Relaxed crystal structures

CaMn2SnBi (P3m1), relaxed in r2SCAN:
{"group": "P3m1", "cell": {"a": 4.474, "c": 7.835}, "sites": [["Ca", "1a", 0, 0, 0], ["Mn", "1b", "1/3", "2/3", 0.5974], ["Mn", "1c", "2/3", "1/3", 0.3739], ["Sn", "1b", "1/3", "2/3", 0.2463], ["Bi", "1c", "2/3", "1/3", 0.7391]]}

CaMn2Al2 (Immm), relaxed in r2SCAN:
{"group": "Immm", "cell": {"a": 3.487, "b": 4.516, "c": 12.389}, "sites": [["Ca", "2a", 0, 0, 0], ["Mn", "4j", 0.5, 0, 0.2328], ["Al", "4i", 0, 0, 0.3922]]}

CaMn2Ga2 (Immm), relaxed in r2SCAN:
{"group": "Immm", "cell": {"a": 3.824, "b": 4.306, "c": 11.656}, "sites": [["Ca", "2a", 0, 0, 0], ["Mn", "4j", 0.5, 0, 0.2391], ["Ga", "4i", 0, 0, 0.3899]]}

Ca2Mn5Ge3 (I4/mmm), relaxed in r2SCAN:
{"group": "I4/mmm", "cell": {"a": 4.242, "c": 20.083}, "sites": [["Ca", "4e", 0, 0, 0.191], ["Mn", "8g", 0, 0.5, 0.0746], ["Mn", "2b", 0, 0, 0.5], ["Ge", "2a", 0, 0, 0], ["Ge", "4e", 0, 0, 0.3508]]}

Ca2Mn5Sn3 (I4/mmm), relaxed in r2SCAN:
{"group": "I4/mmm", "cell": {"a": 4.55, "c": 21.062}, "sites": [["Ca", "4e", 0, 0, 0.1896], ["Mn", "8g", 0, 0.5, 0.0754], ["Mn", "2b", 0, 0, 0.5], ["Sn", "2a", 0, 0, 0], ["Sn", "4e", 0, 0, 0.3468]]}

Ca2Mn5Ga3 (I4/mmm), relaxed in r2SCAN:
{"group": "I4/mmm", "cell": {"a": 4.308, "c": 20.712}, "sites": [["Ca", "4e", 0, 0, 0.1925], ["Mn", "8g", 0, 0.5, 0.0755], ["Mn", "2b", 0, 0, 0.5], ["Ga", "2a", 0, 0, 0], ["Ga", "4e", 0, 0, 0.3516]]}

Ca2Mn5In3 (I4/mmm), relaxed in r2SCAN:
{"group": "I4/mmm", "cell": {"a": 4.542, "c": 21.515}, "sites": [["Ca", "4e", 0, 0, 0.1909], ["Mn", "8g", 0, 0.5, 0.0759], ["Mn", "2b", 0, 0, 0.5], ["In", "2a", 0, 0, 0], ["In", "4e", 0, 0, 0.3474]]}

Ca2Mn5Al3 (I4/mmm), relaxed in r2SCAN:
{"group": "I4/mmm", "cell": {"a": 4.363, "c": 20.922}, "sites": [["Ca", "4e", 0, 0, 0.1901], ["Mn", "8g", 0, 0.5, 0.0736], ["Mn", "2b", 0, 0, 0.5], ["Al", "2a", 0, 0, 0], ["Al", "4e", 0, 0, 0.3544]]}
